Relaxed surfaces of B3Ti4AlNSn (P-6m2)

Miller indices refer to the conventional cell with roughly a = 3.0 Å, c = 30.7 Å. A slab's termination, or an adsorbate's site, needn't be the most stable one. Unless it was free, the lattice is the bulk crystal's, which may come from another functional.

A (0001) slab (2 Al, 6 B, 2 N, 2 Sn and 8 Ti atoms), relaxed in r2SCAN:
20
Lattice="3.0369 0 0 -1.5184 2.63 0 0 0 42.4441" pbc="T T F"
Sn 0 0 7.209
Ti 0 1.753 9.719
N 1.518 0.877 10.829
Ti 0 0 11.973
Al 0 1.753 14.207
Ti 0 0 16.44
B 1.518 0.877 17.979
B 0 1.753 17.989
Ti 0 0 19.602
B 1.518 0.877 21.222
B 0 1.753 21.222
Ti 0 0 22.842
B 1.518 0.877 24.465
B 0 1.753 24.455
Ti 0 0 26.004
Al 0 1.753 28.237
Ti 0 0 30.471
N 1.518 0.877 31.615
Ti 0 1.753 32.725
Sn 0 0 35.235

A (10-11) slab (8 Al, 24 B, 8 N, 8 Sn and 32 Ti atoms), relaxed in r2SCAN with the first 35 atoms held:
80
Lattice="3.0369 0 0 1.5184 30.8419 0 0 0 27.8364" pbc="T T F"
B 3.037 27.098 11.751
Ti 3.037 8.771 11.942
N 1.518 19.902 12.015
B 3.037 30.319 12.027
B 1.518 2.698 12.303
Sn 3.037 13.373 12.336
Al 1.518 6.466 12.625
Sn 3.037 16.348 12.591
B 1.518 27.014 12.624
B 1.518 30.244 12.9
Ti 1.518 10.98 13.011
Ti 3.037 20.95 12.985
B 3.037 2.632 13.177
Ti 3.037 25.406 13.366
Ti 3.037 28.555 13.636
Ti 1.518 18.591 13.663
N 3.037 9.744 13.785
Ti 1.518 0.941 13.912
Al 1.518 23.105 14.049
Ti 1.518 4.09 14.181
B 1.518 26.873 14.372
Ti 1.518 8.546 14.563
N 3.037 19.677 14.636
B 1.518 30.094 14.647
B 3.037 2.473 14.923
Sn 1.518 13.149 14.957
Al 3.037 6.242 15.245
Sn 1.518 16.123 15.211
B 3.037 26.789 15.244
B 3.037 30.02 15.521
Ti 3.037 10.756 15.632
Ti 1.518 20.726 15.605
B 1.518 2.408 15.797
Ti 1.518 25.182 15.987
Ti 1.518 28.331 16.256
Sn 3.037 17.435 6.699
Ti 1.518 19.147 8.58
Sn 1.518 13.393 9.278
N 3.037 20.219 9.399
B 1.518 27.214 9.432
Sn 1.518 16.506 9.585
B 1.518 30.516 9.679
B 3.037 27.128 9.945
B 3.037 2.937 9.98
B 3.037 30.465 10.224
Ti 1.518 21.161 10.43
B 1.518 2.944 10.507
Ti 3.037 11.185 10.556
Ti 1.518 25.53 10.85
Ti 1.518 28.752 11.037
N 1.518 9.919 11.117
Ti 3.037 18.768 11.066
Ti 3.037 1.177 11.318
Al 3.037 23.272 11.541
Ti 3.037 4.362 11.647
Ti 3.037 18.364 16.241
N 1.518 9.528 16.373
Ti 3.037 0.709 16.523
Al 3.037 22.89 16.535
Ti 3.037 3.838 16.815
B 3.037 26.658 16.991
Ti 3.037 8.278 17.128
N 1.518 19.331 17.252
B 3.037 29.864 17.268
B 1.518 2.217 17.54
Al 1.518 5.995 17.718
Sn 3.037 12.927 17.875
B 1.518 26.583 17.877
Ti 3.037 20.477 18.001
Ti 1.518 10.432 18.203
B 1.518 29.787 18.155
B 3.037 2.136 18.425
Ti 3.037 24.953 18.499
Ti 3.037 28.12 18.733
Al 1.518 22.635 18.906
Ti 1.518 0.482 19.008
N 3.037 9.318 19.043
Ti 1.518 3.628 19.323
Ti 1.518 8.076 19.57
Al 3.037 5.816 20.125

A (10-10) slab (8 Al, 24 B, 8 N, 8 Sn and 32 Ti atoms), relaxed in r2SCAN with the first 40 atoms held:
80
Lattice="3.0369 0 0 0 30.7296 0 0 0 26.0968" pbc="T T F"
B 0 0 10.857
B 0 3.233 10.857
Al 0 7.015 10.857
Ti 0 11.546 10.857
Ti 0 19.184 10.857
Al 0 23.715 10.857
B 0 27.497 10.857
B 1.518 0 11.733
B 1.518 3.242 11.733
N 1.518 10.38 11.733
N 1.518 20.349 11.733
B 1.518 27.487 11.733
Ti 0 1.62 12.61
Ti 0 4.781 12.61
Ti 0 9.253 12.61
Sn 0 13.872 12.61
Sn 0 16.858 12.61
Ti 0 21.477 12.61
Ti 0 25.949 12.61
Ti 0 29.11 12.61
B 1.518 0 13.487
B 1.518 3.233 13.487
Al 1.518 7.015 13.487
Ti 1.518 11.546 13.487
Ti 1.518 19.184 13.487
Al 1.518 23.715 13.487
B 1.518 27.497 13.487
B 0 0 14.363
B 0 3.242 14.363
N 0 10.38 14.363
N 0 20.349 14.363
B 0 27.487 14.363
Ti 1.518 1.62 15.24
Ti 1.518 4.781 15.24
Ti 1.518 9.253 15.24
Sn 1.518 13.872 15.24
Sn 1.518 16.858 15.24
Ti 1.518 21.477 15.24
Ti 1.518 25.949 15.24
Ti 1.518 29.11 15.24
Sn 0 13.556 6.793
Sn 0 17.174 6.793
Ti 1.518 11.46 8.339
Ti 1.518 19.269 8.339
B 1.518 0 8.5
B 1.518 3.276 8.523
B 1.518 27.454 8.523
B 0 0 9.049
B 0 3.327 9.047
B 0 27.402 9.047
N 0 10.303 9.059
N 0 20.427 9.059
Sn 1.518 13.889 9.697
Sn 1.518 16.84 9.697
Ti 1.518 1.635 10.006
Ti 1.518 9.269 10.013
Ti 1.518 21.461 10.013
Ti 1.518 29.094 10.006
Ti 1.518 4.836 10.062
Ti 1.518 25.893 10.062
Al 0 7.017 15.979
Al 0 23.713 15.979
B 0 0 16.12
B 0 3.223 16.116
Ti 0 11.555 16.068
Ti 0 19.174 16.068
B 0 27.507 16.116
B 1.518 0 17.012
B 1.518 3.221 17.005
N 1.518 10.505 16.999
N 1.518 20.225 16.999
B 1.518 27.509 17.005
Ti 0 9.3 17.645
Ti 0 21.43 17.645
Ti 0 1.616 17.725
Ti 0 29.113 17.725
Ti 0 4.794 17.762
Ti 0 25.935 17.762
Al 1.518 7.072 18.363
Al 1.518 23.658 18.363

A (10-15) slab (10 Al, 30 B, 10 N, 10 Sn and 40 Ti atoms), relaxed in r2SCAN with the first 33 atoms held:
100
Lattice="3.0369 0 0 1.5184 33.425 0 0 0 26.621" pbc="T T F"
B 3.037 26.872 11.211
N 3.037 4.714 11.265
Ti 3.037 14.188 11.505
Al 3.037 0.931 11.553
Ti 1.518 3.333 11.628
Ti 1.518 16.641 11.601
B 1.518 26.527 12.017
Sn 3.037 11.359 12.202
Ti 3.037 24.693 12.186
Ti 1.518 31.612 12.286
B 1.518 22.865 12.357
B 3.037 29.844 12.483
N 1.518 14.915 12.769
B 3.037 22.512 13.16
Ti 3.037 5.096 13.336
Al 3.037 18.353 13.287
B 1.518 29.508 13.293
Sn 1.518 7.58 13.445
Ti 1.518 20.752 13.36
Ti 3.037 27.671 13.461
B 1.518 25.837 13.629
N 1.518 3.68 13.683
Ti 1.518 13.153 13.923
Ti 3.037 2.298 14.046
Ti 3.037 15.606 14.019
Al 3.037 33.321 13.971
B 3.037 25.492 14.435
Sn 1.518 10.325 14.619
Ti 1.518 23.658 14.604
Ti 3.037 30.577 14.704
B 3.037 21.831 14.775
B 1.518 28.809 14.901
N 3.037 13.88 15.187
Sn 3.037 13.72 6.992
Ti 3.037 26.668 7.485
Ti 3.037 0.162 7.6
B 1.518 25.017 7.607
B 3.037 31.994 7.733
Sn 1.518 9.572 7.988
N 1.518 16.946 8.162
B 3.037 24.56 8.239
B 1.518 31.519 8.402
Ti 3.037 7.056 8.61
Al 3.037 20.439 8.615
Ti 1.518 22.842 8.574
Ti 3.037 29.726 8.686
N 1.518 5.7 8.785
B 1.518 27.899 8.767
Ti 3.037 17.669 9.048
Ti 1.518 15.296 9.053
Al 1.518 1.941 9.216
Ti 3.037 4.384 9.253
Sn 1.518 12.377 9.437
B 3.037 27.552 9.585
Ti 1.518 25.744 9.81
B 3.037 23.906 9.94
Ti 3.037 32.627 9.914
B 1.518 30.865 10.067
N 3.037 15.945 10.329
B 1.518 23.562 10.745
Sn 3.037 8.726 10.819
Ti 1.518 6.133 10.935
Al 1.518 19.398 10.868
B 3.037 30.52 10.871
Ti 3.037 21.819 10.979
Ti 1.518 28.694 11.032
Al 1.518 17.343 15.646
B 1.518 21.463 15.575
Ti 1.518 4.118 15.75
Ti 3.037 19.714 15.734
B 3.037 28.476 15.71
Ti 1.518 26.637 15.826
N 3.037 2.699 16.071
B 3.037 24.811 16.053
Sn 3.037 6.544 16.183
Al 1.518 32.349 16.22
Ti 3.037 12.106 16.317
Ti 1.518 1.276 16.403
Ti 1.518 14.591 16.401
B 1.518 24.471 16.875
Ti 3.037 22.607 17.011
Ti 1.518 29.538 17.1
B 1.518 20.769 17.209
B 3.037 27.804 17.387
N 1.518 12.892 17.538
Sn 3.037 9.152 17.627
Al 3.037 16.382 17.933
B 3.037 20.319 17.897
B 1.518 27.347 18.011
Ti 3.037 2.982 18.094
Ti 1.518 18.756 18.162
Ti 3.037 25.706 18.222
Al 3.037 31.474 18.432
N 1.518 1.664 18.536
B 1.518 23.798 18.567
Ti 3.037 0.328 18.656
Sn 1.518 5.394 18.748
Ti 1.518 11.272 18.714
Ti 3.037 13.573 18.749
B 3.037 23.581 19.025

A (10-14) slab (10 Al, 30 B, 10 N, 10 Sn and 40 Ti atoms), relaxed in r2SCAN with the first 38 atoms held:
100
Lattice="3.0369 0 0 0 32.4804 0 0 0 26.6385" pbc="T T F"
Ti 1.518 7.902 11.287
Sn 0 15.949 11.262
Ti 0 32.309 11.303
Al 0 5.501 11.391
B 0 27.142 11.387
N 1.518 19.536 11.563
B 1.518 30.493 11.608
Ti 1.518 25.402 11.718
Al 0 23.004 11.824
Ti 0 2.819 12.327
B 0 30.209 12.437
B 1.518 1.071 12.655
Ti 1.518 28.392 12.742
Sn 1.518 12.272 12.783
Ti 1.518 17.866 12.845
Ti 0 20.319 12.758
Ti 0 9.787 12.859
B 0 26.583 13.049
N 1.518 8.401 13.311
B 0 0.796 13.487
Sn 1.518 15.097 13.75
Ti 0 7.05 13.775
Ti 1.518 31.458 13.791
Al 1.518 4.649 13.88
B 1.518 26.29 13.875
N 0 18.685 14.051
B 0 29.641 14.096
Ti 0 24.55 14.206
Al 1.518 22.153 14.312
Ti 1.518 1.967 14.815
B 1.518 29.357 14.925
B 0 0.219 15.143
Ti 1.518 19.467 15.246
Ti 0 27.54 15.23
Ti 1.518 8.936 15.347
Sn 0 11.421 15.271
Ti 0 17.014 15.333
B 1.518 25.731 15.537
Sn 1.518 13.873 7.142
Ti 0 4.488 7.49
B 0 31.785 7.544
B 1.518 2.956 7.753
Ti 1.518 30.14 7.804
Ti 1.518 19.707 7.922
Ti 0 22.01 7.928
Ti 0 11.421 8.013
B 0 28.393 8.154
N 1.518 10.083 8.3
Sn 1.518 16.923 8.293
B 0 2.494 8.449
Ti 1.518 0.624 8.747
B 1.518 27.996 8.801
Ti 0 8.805 8.866
Al 1.518 6.349 9.003
N 0 20.364 9.126
B 0 31.321 9.168
Ti 0 26.286 9.258
Al 1.518 23.829 9.447
Ti 1.518 3.658 9.892
B 1.518 31.051 9.976
B 0 1.893 10.132
Sn 0 13.266 10.054
Ti 1.518 21.165 10.316
Ti 0 29.248 10.303
Ti 1.518 10.681 10.419
Ti 0 18.696 10.352
B 1.518 27.438 10.55
N 0 9.279 10.845
B 1.518 1.627 10.978
N 0 7.585 15.791
B 1.518 32.414 15.987
Al 0 3.837 16.205
Ti 1.518 6.197 16.217
Ti 0 30.595 16.22
B 0 25.468 16.387
Sn 0 14.153 16.527
N 1.518 17.803 16.558
Al 0 21.377 16.614
B 1.518 28.796 16.551
Ti 1.518 23.716 16.682
Ti 0 1.066 17.304
B 0 28.523 17.356
Ti 0 18.616 17.719
B 1.518 31.81 17.72
Ti 0 8.067 17.807
Ti 1.518 26.754 17.767
Ti 1.518 16.246 17.996
Sn 1.518 10.452 18.121
B 0 24.922 18.079
N 1.518 6.762 18.3
B 0 31.395 18.367
Al 1.518 3.129 18.459
Ti 0 5.434 18.524
Ti 1.518 29.693 18.731
N 0 17.032 18.805
B 1.518 24.49 18.779
Al 1.518 20.712 18.857
B 0 28.053 18.979
Sn 1.518 13.25 19.172
Ti 0 23.002 19.187

A (10-12) slab (8 Al, 24 B, 8 N, 8 Sn and 32 Ti atoms), relaxed in r2SCAN with the first 48 atoms held:
80
Lattice="3.0369 0 0 0 31.1765 0 0 0 29.4574" pbc="T T F"
B 0 2.012 11.966
Sn 0 12.786 12.031
Al 0 22.783 11.963
Ti 1.518 28.248 12.009
N 1.518 19.318 12.26
Ti 1.518 10.345 12.503
Sn 0 15.728 12.535
Ti 1.518 0.266 12.556
B 0 26.511 12.601
Ti 1.518 3.381 13.089
B 0 29.697 13.147
N 0 9.048 13.17
Ti 0 20.281 13.314
B 1.518 26.354 13.464
B 0 1.707 13.692
Ti 1.518 7.789 13.844
Ti 1.518 17.874 13.791
B 1.518 29.549 14.011
Ti 0 24.69 14.069
Al 0 5.435 14.33
B 1.518 1.569 14.558
Sn 1.518 12.342 14.623
Al 1.518 22.339 14.556
Ti 0 27.805 14.602
N 0 18.874 14.852
Ti 0 9.901 15.095
Sn 1.518 15.285 15.127
Ti 0 30.998 15.148
B 1.518 26.067 15.194
Ti 0 2.937 15.682
B 1.518 29.254 15.739
N 1.518 8.604 15.762
Ti 1.518 19.838 15.906
B 0 25.91 16.056
B 1.518 1.263 16.285
Ti 0 7.345 16.436
Ti 0 17.43 16.384
B 0 29.106 16.603
Ti 1.518 24.246 16.661
Al 1.518 4.991 16.923
Al 0 21.896 17.148
B 0 1.125 17.15
Sn 0 11.898 17.216
Ti 1.518 27.361 17.194
N 1.518 18.431 17.444
Ti 1.518 9.457 17.687
Ti 1.518 30.555 17.741
B 0 25.624 17.786
Sn 0 17.513 6.701
Ti 1.518 18.918 8.775
Sn 1.518 16.153 9.541
N 0 19.891 9.702
B 1.518 26.855 10.289
Ti 1.518 20.743 10.795
B 0 26.723 10.8
B 1.518 30.101 10.801
Ti 0 18.312 11.221
B 1.518 2.083 11.382
B 0 29.995 11.351
Ti 1.518 25.062 11.551
Ti 1.518 2.471 18.281
N 0 8.178 18.323
Ti 0 19.436 18.319
B 0 28.806 18.332
B 1.518 25.487 18.663
B 0 0.795 18.874
Ti 1.518 6.862 18.971
Ti 0 23.826 19.176
B 1.518 28.656 19.21
Al 0 4.54 19.368
Al 1.518 21.48 19.483
Ti 0 26.946 19.644
B 1.518 0.642 19.749
Sn 1.518 11.45 20.066
Ti 0 8.926 20.213
Ti 0 30.119 20.188
Ti 0 2.051 20.77
N 1.518 7.752 20.961
Ti 0 6.466 21.382
Al 1.518 4.168 21.748

A (10-13) slab (10 Al, 30 B, 10 N, 10 Sn and 40 Ti atoms), relaxed in r2SCAN with the first 33 atoms held:
100
Lattice="3.0369 0 0 1.5184 31.7263 0 0 0 27.2804" pbc="T T F"
Ti 1.518 28.849 11.639
Ti 1.518 8.308 11.796
B 1.518 2.05 11.999
Al 3.037 5.922 12.088
B 3.037 27.069 12.087
Ti 3.037 20.802 12.288
Ti 3.037 0.261 12.445
Ti 1.518 18.363 12.567
Sn 1.518 12.782 12.944
B 1.518 26.842 12.934
B 3.037 30.2 12.891
Ti 3.037 3.322 13.231
Ti 3.037 10.311 13.215
Ti 3.037 25.134 13.4
B 1.518 1.605 13.695
Sn 1.518 15.674 13.687
N 3.037 19.274 13.706
Al 1.518 22.752 13.694
B 1.518 29.982 13.74
N 1.518 8.964 13.774
Ti 3.037 28.195 14.186
Ti 3.037 7.654 14.343
B 3.037 1.396 14.546
Al 1.518 5.268 14.636
B 1.518 26.415 14.635
Ti 1.518 20.148 14.836
Ti 3.037 31.333 14.992
Ti 3.037 17.709 15.115
B 1.518 29.546 15.438
Sn 3.037 12.128 15.492
B 3.037 26.188 15.481
Ti 1.518 2.668 15.778
Ti 1.518 9.657 15.762
Sn 1.518 13.869 7.134
Ti 3.037 1.506 7.498
Ti 1.518 19.666 7.671
B 1.518 28.081 7.94
B 3.037 31.65 7.854
Sn 1.518 16.96 7.996
Ti 3.037 11.538 8.239
Ti 3.037 4.618 8.328
Ti 3.037 26.555 8.277
B 1.518 2.909 8.592
N 1.518 10.235 8.643
N 3.037 20.579 8.584
B 1.518 31.268 8.556
Al 1.518 24.105 8.79
Ti 3.037 29.473 9.035
Ti 3.037 9.005 9.307
B 3.037 2.671 9.462
Al 1.518 6.597 9.629
B 1.518 27.728 9.59
Ti 1.518 21.411 9.733
Ti 1.518 0.922 9.939
Ti 3.037 18.972 10.013
Sn 3.037 13.528 10.127
B 1.518 30.825 10.308
B 3.037 27.501 10.41
Ti 1.518 3.97 10.675
Ti 1.518 11.005 10.706
Sn 3.037 16.344 10.931
Ti 1.518 25.805 10.906
B 3.037 2.257 11.17
N 3.037 9.642 11.244
N 1.518 19.898 11.155
Al 3.037 23.401 11.151
B 3.037 30.623 11.171
Ti 1.518 24.492 15.949
B 3.037 0.943 16.246
N 1.518 18.586 16.233
Al 3.037 22.145 16.159
N 3.037 8.354 16.309
B 3.037 29.316 16.286
Sn 3.037 14.957 16.55
Ti 1.518 27.547 16.68
Ti 1.518 7.006 16.846
Al 3.037 4.668 17.012
B 1.518 0.738 17.112
B 3.037 25.789 17.162
Ti 3.037 19.544 17.336
Ti 1.518 30.634 17.515
Ti 1.518 17.142 17.736
B 1.518 25.601 17.986
B 3.037 28.869 18.032
Ti 3.037 2.086 18.278
Ti 3.037 9.012 18.28
Sn 1.518 11.402 18.423
Al 1.518 21.595 18.498
Ti 3.037 23.954 18.612
B 1.518 28.568 18.754
B 1.518 0.306 18.868
N 1.518 7.758 18.873
N 3.037 17.99 18.859
Ti 3.037 6.454 19.205
Ti 3.037 26.915 19.246
Al 1.518 4.182 19.339
Sn 1.518 14.243 19.258
B 3.037 0.127 19.355
Ti 1.518 18.995 19.645
B 1.518 25.263 19.652

A (10-14) slab (10 Al, 30 B, 10 N, 10 Sn and 40 Ti atoms), relaxed in r2SCAN with the first 35 atoms held:
100
Lattice="3.0369 0 0 0 32.4804 0 0 0 26.9237" pbc="T T F"
N 1.518 19.536 11.235
B 1.518 30.493 11.279
Ti 1.518 25.402 11.39
Al 0 23.004 11.496
Ti 0 2.819 11.998
B 0 30.209 12.109
B 1.518 1.071 12.327
Ti 0 20.319 12.43
Ti 1.518 28.392 12.414
Ti 0 9.787 12.531
Sn 1.518 12.272 12.455
Ti 1.518 17.866 12.517
B 0 26.583 12.721
N 1.518 8.401 12.983
B 0 0.796 13.159
Ti 0 7.05 13.447
Sn 1.518 15.097 13.422
B 1.518 26.29 13.547
Ti 1.518 31.458 13.463
Al 1.518 4.649 13.552
N 0 18.685 13.723
B 0 29.641 13.768
Ti 0 24.55 13.878
Al 1.518 22.153 13.984
Ti 1.518 1.967 14.487
B 1.518 29.357 14.597
B 0 0.219 14.815
Sn 0 11.421 14.943
Ti 1.518 19.467 14.918
Ti 0 27.54 14.902
Ti 1.518 8.936 15.019
Ti 0 17.014 15.005
B 1.518 25.731 15.209
N 0 7.549 15.471
B 1.518 32.424 15.647
Sn 1.518 13.821 6.778
B 1.518 2.617 7.602
Ti 1.518 19.746 7.589
Ti 0 22.049 7.589
Ti 1.518 29.973 7.574
Ti 0 11.39 7.661
B 0 28.342 7.825
Sn 1.518 16.959 7.861
N 1.518 10.063 7.968
B 0 2.425 8.098
B 1.518 27.94 8.492
Ti 1.518 0.595 8.55
Ti 0 8.796 8.558
Al 1.518 6.338 8.735
N 0 20.409 8.783
B 0 31.288 8.769
Ti 0 26.244 8.948
Al 1.518 23.824 9.131
Ti 1.518 3.648 9.521
B 1.518 31.02 9.609
Sn 0 13.251 9.701
B 0 1.897 9.818
Ti 0 18.743 10.001
Ti 1.518 21.18 9.988
Ti 0 29.235 9.97
Ti 1.518 10.68 10.086
B 1.518 27.42 10.229
N 0 9.287 10.527
B 1.518 1.628 10.659
Sn 0 16.02 10.69
Ti 1.518 7.923 11.003
Ti 0 32.288 10.973
Al 0 5.508 11.065
B 0 27.137 11.058
Al 0 3.812 15.947
Ti 1.518 6.187 15.888
Ti 0 30.621 15.943
B 0 25.434 16.032
Sn 0 14.154 16.184
N 1.518 17.807 16.23
Al 0 21.368 16.29
B 1.518 28.799 16.263
Ti 1.518 23.697 16.351
Ti 0 1.123 16.995
B 0 28.519 17.098
B 1.518 31.845 17.289
Ti 0 18.616 17.394
Ti 1.518 26.687 17.382
Ti 0 8.039 17.481
Ti 1.518 16.245 17.663
B 0 24.891 17.712
Sn 1.518 10.433 17.795
N 1.518 6.735 17.975
B 0 31.586 18.148
Ti 0 5.406 18.223
Al 1.518 3.107 18.328
Ti 1.518 29.819 18.361
N 0 17.028 18.475
Al 1.518 20.716 18.542
B 1.518 24.527 18.455
Sn 1.518 13.241 18.832
Ti 0 23.005 18.848
B 0 27.973 18.825
Ti 1.518 0.419 19.233
B 1.518 27.783 19.308

A (10-15) slab (10 Al, 30 B, 10 N, 10 Sn and 40 Ti atoms), relaxed in r2SCAN with the first 39 atoms held:
100
Lattice="3.0369 0 0 1.5184 33.425 0 0 0 26.4001" pbc="T T F"
B 1.518 1.256 11.043
Al 1.518 23.527 11.038
Ti 1.518 10.27 11.086
Ti 3.037 25.926 11.111
Sn 3.037 12.753 11.196
Ti 1.518 32.845 11.211
N 3.037 8.853 11.434
B 3.037 31.011 11.38
Al 3.037 5.069 11.722
Ti 3.037 18.327 11.673
Ti 1.518 7.472 11.796
Ti 1.518 20.779 11.769
B 1.518 30.666 12.186
Sn 3.037 15.498 12.37
Ti 3.037 28.831 12.354
Ti 3.037 2.326 12.455
B 1.518 27.004 12.526
B 1.518 0.558 12.652
N 1.518 19.053 12.938
B 3.037 26.65 13.328
B 3.037 0.221 13.461
Ti 3.037 9.235 13.504
Al 3.037 22.492 13.456
Ti 1.518 24.891 13.529
Sn 1.518 11.719 13.614
Ti 3.037 31.81 13.629
B 1.518 29.976 13.798
N 1.518 7.819 13.852
Al 1.518 4.035 14.14
Ti 1.518 17.292 14.091
Ti 3.037 6.437 14.214
Ti 3.037 19.745 14.187
B 3.037 29.631 14.604
Sn 1.518 14.463 14.788
Ti 1.518 27.797 14.772
Ti 1.518 1.291 14.873
B 3.037 25.969 14.944
B 1.518 32.948 15.07
N 3.037 18.019 15.356
Sn 3.037 17.83 7.173
B 1.518 32.615 7.429
Ti 3.037 30.957 7.557
Ti 3.037 4.35 7.753
B 1.518 29.19 7.777
B 1.518 2.804 7.91
Sn 1.518 13.723 8.326
N 1.518 21.077 8.332
B 3.037 28.746 8.391
B 3.037 2.294 8.572
Ti 1.518 0.411 8.73
Ti 1.518 27.012 8.717
Ti 3.037 11.239 8.824
Al 3.037 24.58 8.75
N 1.518 9.865 8.959
B 1.518 32.026 9.011
Ti 1.518 19.429 9.222
Ti 3.037 21.806 9.215
Al 1.518 6.091 9.395
Ti 3.037 8.543 9.414
Sn 1.518 16.515 9.628
B 3.037 31.694 9.796
Ti 1.518 29.873 9.985
Ti 1.518 3.348 10.092
B 3.037 28.051 10.094
B 3.037 1.571 10.206
N 3.037 20.083 10.498
B 1.518 27.698 10.902
Al 1.518 21.49 15.816
B 1.518 25.633 15.773
Ti 1.518 8.249 15.922
Ti 3.037 23.873 15.911
B 3.037 32.597 15.89
Ti 1.518 30.764 15.987
N 3.037 6.83 16.242
B 3.037 28.944 16.184
Al 3.037 3.051 16.392
Sn 3.037 10.669 16.376
Ti 3.037 16.247 16.487
Ti 1.518 5.404 16.57
Ti 1.518 18.729 16.57
B 1.518 28.608 16.966
Ti 3.037 26.805 17.249
Ti 3.037 0.201 17.289
B 1.518 24.931 17.42
B 3.037 31.861 17.572
N 1.518 17.031 17.709
Sn 3.037 13.294 17.795
Al 3.037 20.513 18.103
B 3.037 24.423 18.069
B 1.518 31.397 18.188
Ti 3.037 7.105 18.264
Ti 1.518 22.884 18.341
Ti 3.037 29.672 18.423
B 1.518 28.014 18.548
Al 1.518 2.161 18.59
N 1.518 5.786 18.703
Ti 3.037 4.45 18.822
Sn 1.518 9.517 18.932
Ti 1.518 15.411 18.884
Ti 3.037 17.713 18.919
